Relaxed surfaces of AsAlGeO6 (Pmn21)

Miller indices refer to the conventional cell with roughly a = 2.8 Å, b = 4.4 Å, c = 13.1 Å. A slab's termination, or an adsorbate's site, needn't be the most stable one. Unless it was free, the lattice is the bulk crystal's, which may come from another functional.

A (010) slab (6 Al, 6 As, 6 Ge and 36 O atoms), relaxed in r2SCAN+rVV10:
54
Lattice="2.8312 0 0 0 13.1513 0 0 0 30.8553" pbc="T T F"
O 1.416 3.84 6.812
Ge 0 4.183 7.852
O 1.416 5.234 8.732
O 0 2.849 9.064
O 0 7.375 9.082
As 1.416 6.638 9.917
Al 1.416 2.286 10.12
O 0 1.266 10.755
O 0 5.775 10.894
O 1.416 7.957 11.177
O 1.416 12.285 11.282
O 1.416 3.611 11.358
As 0 13.139 12.035
Al 0 8.648 12.149
Ge 0 4.368 12.27
O 1.416 9.649 12.757
O 1.416 0.866 12.945
O 1.416 5.337 13.1
O 0 11.874 13.437
O 0 7.408 13.532
O 0 3.088 13.558
Ge 1.416 10.839 14.14
Al 1.416 2.232 14.348
As 1.416 6.6 14.442
O 0 10.084 15.045
O 0 1.292 15.203
O 0 5.716 15.218
O 1.416 12.292 15.638
O 1.416 7.868 15.652
O 1.416 3.509 15.81
As 0 0.024 16.413
Al 0 8.807 16.507
Ge 0 4.263 16.716
O 1.416 0.832 17.323
O 1.416 9.663 17.297
O 1.416 5.299 17.419
O 0 11.913 17.755
O 0 7.442 17.91
O 0 3.073 18.099
Ge 1.416 10.944 18.585
Al 1.416 2.072 18.706
As 1.416 6.564 18.82
O 0 10.186 19.497
O 0 5.709 19.573
O 0 1.381 19.679
O 1.416 12.351 19.962
O 1.416 7.842 20.1
Al 0 8.862 20.735
As 0 0.062 20.938
O 1.416 0.799 21.774
O 1.416 9.425 21.791
O 0 11.81 22.124
Ge 1.416 10.759 23.003
O 0 10.416 24.043

A (010) slab (10 Al, 10 As, 10 Ge and 60 O atoms), relaxed in r2SCAN+rVV10 with the first 36 atoms held:
90
Lattice="2.8312 0 0 0 13.1513 0 0 0 39.6586" pbc="T T F"
O 1.416 7.879 15.604
O 1.416 12.311 15.666
O 1.416 3.572 15.763
Al 0 8.807 16.435
As 0 0.044 16.49
Ge 0 4.277 16.682
O 1.416 9.603 17.28
O 1.416 0.824 17.388
O 1.416 5.302 17.453
O 0 11.877 17.804
O 0 7.4 17.869
O 0 3.027 17.977
Ge 1.416 10.853 18.575
Al 1.416 2.231 18.822
As 1.416 6.62 18.767
O 0 10.147 19.494
O 0 5.736 19.591
O 0 1.304 19.652
O 1.416 7.879 20.006
O 1.416 12.311 20.067
O 1.416 3.572 20.165
Al 0 8.807 20.837
As 0 0.044 20.892
Ge 0 4.277 21.083
O 1.416 9.603 21.682
O 1.416 0.824 21.79
O 1.416 5.302 21.855
O 0 11.877 22.206
O 0 7.4 22.27
O 0 3.027 22.379
Ge 1.416 10.853 22.977
Al 1.416 2.231 23.224
As 1.416 6.62 23.168
O 0 10.147 23.895
O 0 5.736 23.993
O 0 1.304 24.054
O 1.416 3.873 6.816
Ge 0 4.203 7.861
O 1.416 5.241 8.755
O 0 2.851 9.055
O 0 7.383 9.096
As 1.416 6.652 9.937
Al 1.416 2.286 10.109
O 0 1.271 10.75
O 0 5.79 10.918
O 1.416 7.986 11.184
O 1.416 3.612 11.347
O 1.416 12.292 11.286
As 0 0 12.037
Al 0 8.683 12.157
Ge 0 4.348 12.27
O 1.416 9.672 12.782
O 1.416 0.874 12.946
O 1.416 5.318 13.108
O 0 11.898 13.446
O 0 7.399 13.506
O 0 3.07 13.552
Ge 1.416 10.886 14.161
Al 1.416 2.22 14.372
As 1.416 6.595 14.41
O 0 10.107 15.051
O 0 1.308 15.244
O 0 5.743 15.224
O 1.416 7.883 24.415
O 1.416 12.319 24.434
O 1.416 3.531 24.607
As 0 0.019 25.249
Al 0 8.796 25.287
Ge 0 4.31 25.497
O 1.416 9.646 26.106
O 1.416 0.823 26.153
O 1.416 5.322 26.213
O 0 11.894 26.551
O 0 7.449 26.713
O 0 3.096 26.876
Ge 1.416 10.924 27.389
Al 1.416 2.107 27.502
As 1.416 6.576 27.621
O 0 10.188 28.311
O 0 5.716 28.372
O 0 1.411 28.475
O 1.416 12.365 28.741
O 1.416 7.846 28.909
Al 0 8.862 29.55
As 0 0.076 29.721
O 1.416 0.807 30.562
O 1.416 9.427 30.604
O 0 11.817 30.903
Ge 1.416 10.779 31.798
O 0 10.448 32.842
